Relaxed structures: Fm-3m TiN(100) on C2/m Zn2V2O7(110)

9 cells of TiN(100) on 3 of Zn2V2O7(110), with [013] along [1-12]; the film is strained by +0.6% and −3.3% in the plane and +0.7% along its normal. The learned potential PET-MAD placed the film on the substrate, for up to three pairs of terminations. DFT then relaxed up to 6 Å on each side of the interface, with the rest of the substrate held and the rest of the film rigid, and the same atoms of each slab alone.

The interface (54 N, 84 O, 54 Ti, 24 V and 24 Zn atoms), relaxed in r2SCAN+rVV10:
240
Lattice="4.1871 5.263 0 -10.7157 5.263 0 0 0 46.08" pbc="T T F"
O -0.397 2.389 7.058
O -6.145 7.652 7.058
O -1.177 7.651 7.058
O -8.013 5.341 7.19
O -3.045 5.341 7.19
O 1.923 5.341 7.19
Zn -3.969 3.667 7.699
Zn 0.999 3.667 7.699
Zn -4.749 8.93 7.699
V -1.498 1.421 7.913
V -7.246 6.684 7.913
V -2.279 6.684 7.913
O -2.657 2.457 8.666
O -8.405 7.72 8.666
O -3.438 7.72 8.666
O -0.551 0.749 9.228
O -6.299 6.012 9.228
O -1.331 6.012 9.228
O -4.587 3.949 9.552
O 0.381 3.949 9.552
O -5.367 9.212 9.552
V -5.516 5.05 10.438
V -0.548 5.051 10.438
V -6.296 10.313 10.438
Zn -3.144 2.77 10.694
Zn 1.823 2.77 10.694
Zn -3.925 8.033 10.694
O -9.562 6.228 11.24
O -4.594 6.228 11.24
O 0.373 6.228 11.24
O -6.872 4.314 11.271
O -1.905 4.314 11.271
O 3.063 4.314 11.271
O -4.392 3.762 12.099
O 0.576 3.763 12.099
O -5.172 9.025 12.099
O -1.654 1.865 12.238
O -7.402 7.128 12.238
O -2.434 7.128 12.238
Zn -8.09 5.306 12.645
Zn -3.122 5.306 12.645
Zn 1.846 5.306 12.645
V -5.703 3.072 13.005
V -0.735 3.072 13.005
V -6.483 8.335 13.005
O -6.622 4.16 13.934
O -1.654 4.16 13.934
O -7.402 9.423 13.934
O 0.142 2.174 14.22
O -5.606 7.437 14.22
O -0.638 7.437 14.22
O -8.777 5.451 14.507
O -3.81 5.451 14.507
O 1.158 5.451 14.507
V -9.696 6.539 15.435
V -4.728 6.539 15.435
V 0.239 6.539 15.435
Zn -7.309 4.305 15.796
Zn -2.341 4.305 15.796
Zn 2.626 4.305 15.796
O -3.029 2.483 16.203
O 1.939 2.483 16.203
O -3.81 7.746 16.203
O -0.305 0.594 16.359
O -6.053 5.856 16.359
O -1.086 5.856 16.359
O -8.565 5.299 17.113
O -3.597 5.299 17.113
O 1.37 5.299 17.113
O -5.841 3.409 17.269
O -0.873 3.409 17.269
O -6.622 8.672 17.269
Zn -1.561 1.587 17.677
Zn -7.309 6.85 17.677
Zn -2.341 6.85 17.677
V -4.922 4.617 18.036
V 0.045 4.617 18.036
V -5.703 9.88 18.036
O -0.093 0.442 18.965
O -5.841 5.705 18.965
O -0.873 5.705 18.965
O -4.045 3.719 19.252
O 0.923 3.719 19.252
O -4.825 8.982 19.252
O -2.249 1.733 19.538
O -7.997 6.996 19.538
O -3.029 6.996 19.538
V -3.167 2.821 20.467
V 1.801 2.82 20.467
V -3.948 8.084 20.467
Zn -0.78 0.587 20.827
Zn -6.529 5.85 20.827
Zn -1.561 5.85 20.827
O -7.203 4.079 21.225
O -2.078 3.97 21.26
O 2.724 3.952 21.314
O -5.318 7.372 21.297
O 0.525 2.095 21.365
O -0.282 7.367 21.368
O -2.826 6.908 22.077
O -5.877 10.19 22.217
O -1.934 1.427 22.254
O -4.783 4.878 22.305
Zn -5.795 3.221 22.427
Zn -0.696 3.164 22.548
O -7.788 6.729 22.52
Zn -6.492 8.333 22.622
O 0.114 4.917 22.992
V -4.009 6.135 23.127
V -9.266 6.084 23.186
V 1.398 5.88 23.545
O 0.401 2.04 23.927
O -5.21 7.167 23.925
O -6.25 3.505 24.358
O 2.554 4.846 24.411
O -8.789 4.856 24.405
O -3 5.536 24.352
O -3.274 1.905 24.544
V -7.625 3.926 25.321
Zn -4.537 3.09 25.368
Zn -0.253 2.64 25.643
Zn -5.666 6.611 25.765
V 2.922 4.44 26.167
V -2.589 5.608 26.239
O -1.609 3.989 26.267
O -4.391 4.827 26.323
O -7.08 5.258 26.312
O -1.246 6.862 26.335
O -3.895 7.69 26.259
O -6.752 8.271 26.293
O -0.229 0.734 26.367
O 1.251 3.701 26.393
Ti 0.469 0.62 28.2
Ti -1.714 4.093 28.186
N -3.465 2.907 28.337
Ti 1.111 3.503 28.312
Ti -4.577 4.646 28.285
N 2.872 4.681 28.296
Ti -7.403 5.289 28.307
N -2.791 5.857 28.293
Ti -1.01 7.005 28.251
Ti -3.86 7.666 28.279
Ti -6.726 8.215 28.31
N -4.969 9.401 28.349
N -0.617 2.365 28.421
N -6.299 3.513 28.385
N 0.057 5.279 28.429
N -5.624 6.454 28.352
N -8.505 7.017 28.357
Ti -2.382 1.196 28.486
N 0.466 0.596 30.404
N -2.372 1.174 30.446
N 1.146 3.523 30.444
N -4.556 4.694 30.422
Ti 2.912 4.662 30.444
N -7.389 5.278 30.42
Ti -2.784 5.849 30.403
Ti -5.632 6.459 30.434
N -1.031 7.032 30.431
N -3.877 7.614 30.414
N -6.715 8.188 30.438
Ti -0.595 2.371 30.486
Ti -3.471 2.941 30.491
Ti -6.307 3.512 30.471
N -1.712 4.094 30.453
Ti 0.024 5.26 30.492
Ti -8.498 7.012 30.475
Ti -4.955 9.385 30.465
Ti -2.372 1.185 32.533
Ti -4.545 4.681 32.54
Ti -7.396 5.273 32.544
Ti -3.874 7.619 32.55
Ti -6.724 8.196 32.541
N -0.614 2.349 32.612
N -3.461 2.935 32.608
N -6.306 3.519 32.603
Ti 1.143 3.514 32.558
Ti -1.702 4.104 32.585
N 2.906 4.687 32.588
N 0.053 5.271 32.61
Ti -10.238 5.853 32.563
N -2.792 5.857 32.575
N -5.633 6.443 32.594
N -8.482 7.027 32.602
Ti -1.04 7.022 32.561
N -4.967 9.365 32.596
N -2.371 1.178 34.69
Ti -0.614 2.349 34.722
Ti -3.46 2.934 34.722
Ti -6.307 3.518 34.722
N 1.146 3.517 34.69
N -1.701 4.102 34.69
N -4.547 4.686 34.69
Ti 2.903 4.688 34.722
N -7.394 5.271 34.69
Ti 0.057 5.273 34.722
N -10.24 5.856 34.69
Ti -2.79 5.857 34.722
Ti -5.636 6.442 34.722
Ti -8.483 7.027 34.722
N -1.03 7.025 34.69
N -3.877 7.61 34.69
N -6.723 8.195 34.69
Ti -4.966 9.366 34.722
Ti 0.472 0.592 36.808
Ti -2.374 1.177 36.808
N -0.614 2.346 36.83
N -3.46 2.931 36.83
N -6.307 3.516 36.83
Ti 1.143 3.516 36.808
Ti -1.704 4.101 36.808
Ti -4.55 4.686 36.808
N 2.903 4.685 36.83
Ti -7.397 5.27 36.808
N 0.057 5.27 36.83
N -2.79 5.855 36.83
N -5.636 6.44 36.83
N -8.483 7.024 36.83
Ti -1.034 7.025 36.808
Ti -3.88 7.609 36.808
Ti -6.727 8.194 36.808
N -4.966 9.364 36.83
Ti -0.614 2.346 38.824
Ti -3.461 2.931 38.824
Ti -6.307 3.516 38.824
Ti 2.903 4.686 38.824
Ti 0.056 5.27 38.824
Ti -2.79 5.855 38.824
Ti -5.637 6.44 38.824
Ti -8.483 7.025 38.824
Ti -4.967 9.364 38.824
N -2.372 1.178 39.022
N 1.145 3.517 39.022
N -1.701 4.102 39.022
N -4.548 4.687 39.022
N -7.394 5.272 39.022
N -10.241 5.856 39.022
N -1.031 7.026 39.022
N -3.878 7.611 39.022
N -6.724 8.195 39.022

The strained slab of Fm-3m TiN(100) alone (54 N and 54 Ti atoms), relaxed in r2SCAN+rVV10:
108
Lattice="4.1871 5.263 0 -10.7157 5.263 0 0 0 24" pbc="T T F"
N -0.605 2.339 6.638
N -3.451 2.924 6.638
N -6.298 3.509 6.638
N 2.912 4.678 6.638
N 0.065 5.263 6.638
N -2.781 5.848 6.638
N -5.628 6.433 6.638
N -8.474 7.017 6.638
N -4.957 9.357 6.638
Ti -2.363 1.17 6.823
Ti 1.154 3.509 6.823
Ti -1.693 4.094 6.823
Ti -4.539 4.678 6.823
Ti -7.386 5.263 6.823
Ti -10.232 5.848 6.823
Ti -1.023 7.018 6.823
Ti -3.869 7.602 6.823
Ti -6.716 8.187 6.823
N -2.363 1.17 8.803
Ti -0.605 2.34 8.843
Ti -3.451 2.924 8.843
Ti -6.298 3.509 8.843
N 1.154 3.509 8.803
N -1.693 4.094 8.803
N -4.539 4.679 8.803
Ti 2.912 4.679 8.843
N -7.386 5.263 8.803
Ti 0.066 5.263 8.843
N -10.232 5.848 8.803
Ti -2.781 5.848 8.843
Ti -5.627 6.433 8.843
Ti -8.474 7.018 8.843
N -1.023 7.018 8.803
N -3.869 7.602 8.803
N -6.716 8.187 8.803
Ti -4.957 9.357 8.843
Ti -2.362 1.17 10.896
Ti 1.154 3.509 10.896
Ti -1.692 4.094 10.896
Ti -4.539 4.679 10.896
Ti -7.385 5.263 10.896
Ti -10.232 5.848 10.896
Ti -1.022 7.018 10.896
Ti -3.868 7.603 10.896
Ti -6.715 8.187 10.896
N -0.604 2.34 10.967
N -3.451 2.924 10.967
N -6.297 3.509 10.967
N 2.913 4.679 10.967
N 0.066 5.263 10.967
N -2.78 5.848 10.967
N -5.627 6.433 10.967
N -8.473 7.018 10.967
N -4.957 9.357 10.967
N -2.362 1.169 13.047
N 1.155 3.509 13.047
N -1.692 4.093 13.047
N -4.538 4.678 13.047
N -7.385 5.263 13.047
N -10.231 5.848 13.047
N -1.021 7.017 13.047
N -3.868 7.602 13.047
N -6.714 8.187 13.047
Ti -0.605 2.341 13.079
Ti -3.451 2.925 13.079
Ti -6.298 3.51 13.079
Ti 2.912 4.68 13.079
Ti 0.066 5.264 13.079
Ti -2.781 5.849 13.079
Ti -5.627 6.434 13.079
Ti -8.474 7.019 13.079
Ti -4.957 9.358 13.079
Ti -2.365 1.169 15.165
N -0.605 2.338 15.187
N -3.451 2.923 15.187
N -6.298 3.508 15.187
Ti 1.152 3.508 15.165
Ti -1.695 4.093 15.165
Ti -4.541 4.677 15.165
N 2.912 4.677 15.187
Ti -7.388 5.262 15.165
N 0.066 5.262 15.187
Ti -10.234 5.847 15.165
N -2.781 5.847 15.187
N -5.627 6.431 15.187
N -8.474 7.016 15.187
Ti -1.025 7.016 15.165
Ti -3.871 7.601 15.165
Ti -6.718 8.186 15.165
N -4.957 9.355 15.187
Ti -0.605 2.338 17.181
Ti -3.452 2.923 17.181
Ti -6.298 3.508 17.181
Ti 2.912 4.677 17.181
Ti 0.065 5.262 17.181
Ti -2.781 5.847 17.181
Ti -5.628 6.432 17.181
Ti -8.474 7.016 17.181
Ti -4.958 9.355 17.181
N -2.363 1.17 17.379
N 1.154 3.509 17.379
N -1.692 4.094 17.379
N -4.539 4.679 17.379
N -7.385 5.263 17.379
N -10.232 5.848 17.379
N -1.022 7.018 17.379
N -3.869 7.603 17.379
N -6.715 8.187 17.379
